Relaxed structures: P63/mmc GaSe(0001) on Fm-3m BaS(100)

5 cells of GaSe(0001) on 3 of BaS(100), with [1-100] along [001]; the film is strained by +2.0% and −1.8% in the plane and +0.2% along its normal. The learned potential PET-MAD placed the film on the substrate, for up to three pairs of terminations. DFT then relaxed up to 6 Å on each side of the interface, with the rest of the substrate held and the rest of the film rigid, and the same atoms of each slab alone.

The interface (18 Ba, 30 Ga, 18 S and 30 Se atoms), relaxed in r2SCAN+rVV10:
96
Lattice="4.517 4.517 0 -9.034 4.517 0 0 0 53.76" pbc="T T F"
S 0.002 0.002 6.831
Ba -2.255 2.259 6.825
S -4.515 4.519 6.831
S 0.002 4.519 6.831
Ba -6.772 6.776 6.825
Ba -2.255 6.776 6.825
Ba 0.004 0.004 9.965
S -2.257 2.264 9.957
S 2.26 2.264 9.957
Ba -4.513 4.521 9.965
Ba 0.004 4.521 9.965
S -2.257 6.781 9.957
S 0 0 13.173
Ba -2.259 2.258 13.173
Ba 2.259 2.259 13.173
S -4.517 4.517 13.173
S 0 4.517 13.173
Ba -2.259 6.775 13.173
Ba 0 0 16.367
S -2.259 2.258 16.367
S 2.259 2.259 16.367
Ba -4.517 4.517 16.367
Ba 0 4.517 16.367
S -2.259 6.775 16.367
Ba -2.26 2.257 19.576
Ba 2.257 2.256 19.578
S -4.519 4.514 19.59
S 0 4.517 19.587
S 4.515 4.514 19.59
Ba -2.261 6.774 19.578
S -2.253 2.264 22.709
S 2.251 2.251 22.714
Ba -4.518 4.515 22.743
Ba -0.005 4.511 22.735
Ba 4.515 4.516 22.743
S -2.266 6.768 22.714
Se 0.195 2.02 26.058
Se -6.114 3.844 26.077
Se -2.513 4.723 26.058
Se 1.089 5.62 26.079
Se -5.201 7.451 26.077
Ga -1.891 2.639 27.218
Ga 1.726 3.534 27.228
Ga -8.209 4.458 27.248
Ga -4.591 5.354 27.248
Ga -0.998 6.255 27.227
Ga -1.891 2.64 29.657
Ga 1.726 3.543 29.663
Ga -8.207 4.455 29.674
Ga -4.593 5.358 29.674
Ga -0.989 6.257 29.663
Se 0.203 2.024 30.821
Se -6.121 3.831 30.821
Se -2.507 4.734 30.821
Se 1.107 5.637 30.821
Se -5.217 7.444 30.821
Se -1.879 2.653 34.098
Se 1.735 3.557 34.098
Se -8.202 4.46 34.098
Se -4.589 5.363 34.098
Se -0.975 6.267 34.098
Ga 0.213 2.034 35.258
Ga -6.111 3.841 35.258
Ga -2.498 4.744 35.258
Ga 1.116 5.647 35.258
Ga -5.208 7.454 35.258
Ga 0.211 2.035 37.695
Ga -6.113 3.842 37.695
Ga -2.5 4.745 37.695
Ga 1.114 5.648 37.695
Ga -5.21 7.455 37.695
Se -1.88 2.655 38.854
Se 1.733 3.558 38.854
Se -8.204 4.461 38.854
Se -4.591 5.365 38.854
Se -0.977 6.268 38.854
Se 0.202 2.025 42.134
Se -6.122 3.832 42.134
Se -2.508 4.736 42.134
Se 1.105 5.639 42.134
Se -5.219 7.446 42.134
Ga -1.889 2.645 43.291
Ga 1.725 3.548 43.291
Ga -8.213 4.452 43.291
Ga -4.599 5.355 43.291
Ga -0.986 6.258 43.291
Ga -1.891 2.646 45.73
Ga 1.723 3.549 45.73
Ga -8.214 4.452 45.73
Ga -4.601 5.356 45.73
Ga -0.987 6.259 45.73
Se 0.201 2.027 46.89
Se -6.123 3.834 46.89
Se -2.509 4.738 46.89
Se 1.104 5.641 46.89
Se -5.22 7.448 46.89

The strained slab of P63/mmc GaSe(0001) alone (30 Ga and 30 Se atoms), relaxed in r2SCAN+rVV10:
60
Lattice="4.517 4.517 0 -9.034 4.517 0 0 0 34.56" pbc="T T F"
Se 0.202 2.021 6.867
Se -6.12 3.828 6.867
Se -2.507 4.731 6.867
Se 1.105 5.634 6.867
Se -5.218 7.441 6.868
Ga -1.889 2.639 8.027
Ga 1.724 3.543 8.027
Ga -8.213 4.448 8.026
Ga -4.599 5.35 8.027
Ga -0.985 6.253 8.028
Ga -1.889 2.639 10.466
Ga 1.724 3.543 10.466
Ga -8.213 4.446 10.465
Ga -4.6 5.349 10.466
Ga -0.986 6.253 10.466
Se 0.202 2.02 11.624
Se -6.122 3.827 11.624
Se -2.509 4.73 11.624
Se 1.105 5.634 11.624
Se -5.219 7.441 11.624
Se -1.88 2.649 14.902
Se 1.734 3.553 14.902
Se -8.204 4.456 14.902
Se -4.59 5.36 14.902
Se -0.977 6.263 14.902
Ga 0.211 2.03 16.061
Ga -6.113 3.837 16.061
Ga -2.499 4.74 16.061
Ga 1.115 5.644 16.061
Ga -5.209 7.45 16.061
Ga 0.209 2.031 18.498
Ga -6.115 3.838 18.498
Ga -2.501 4.741 18.498
Ga 1.113 5.645 18.498
Ga -5.211 7.452 18.498
Se -1.882 2.651 19.658
Se 1.732 3.554 19.658
Se -8.206 4.458 19.658
Se -4.592 5.361 19.658
Se -0.978 6.264 19.658
Se 0.2 2.022 22.937
Se -6.123 3.828 22.937
Se -2.51 4.732 22.937
Se 1.104 5.635 22.937
Se -5.22 7.442 22.937
Ga -1.89 2.641 24.095
Ga 1.723 3.545 24.095
Ga -8.214 4.448 24.095
Ga -4.601 5.351 24.095
Ga -0.987 6.255 24.095
Ga -1.892 2.642 26.534
Ga 1.722 3.545 26.534
Ga -8.216 4.449 26.534
Ga -4.602 5.352 26.534
Ga -0.989 6.255 26.534
Se 0.199 2.024 27.693
Se -6.124 3.83 27.693
Se -2.511 4.734 27.693
Se 1.103 5.637 27.693
Se -5.221 7.444 27.693
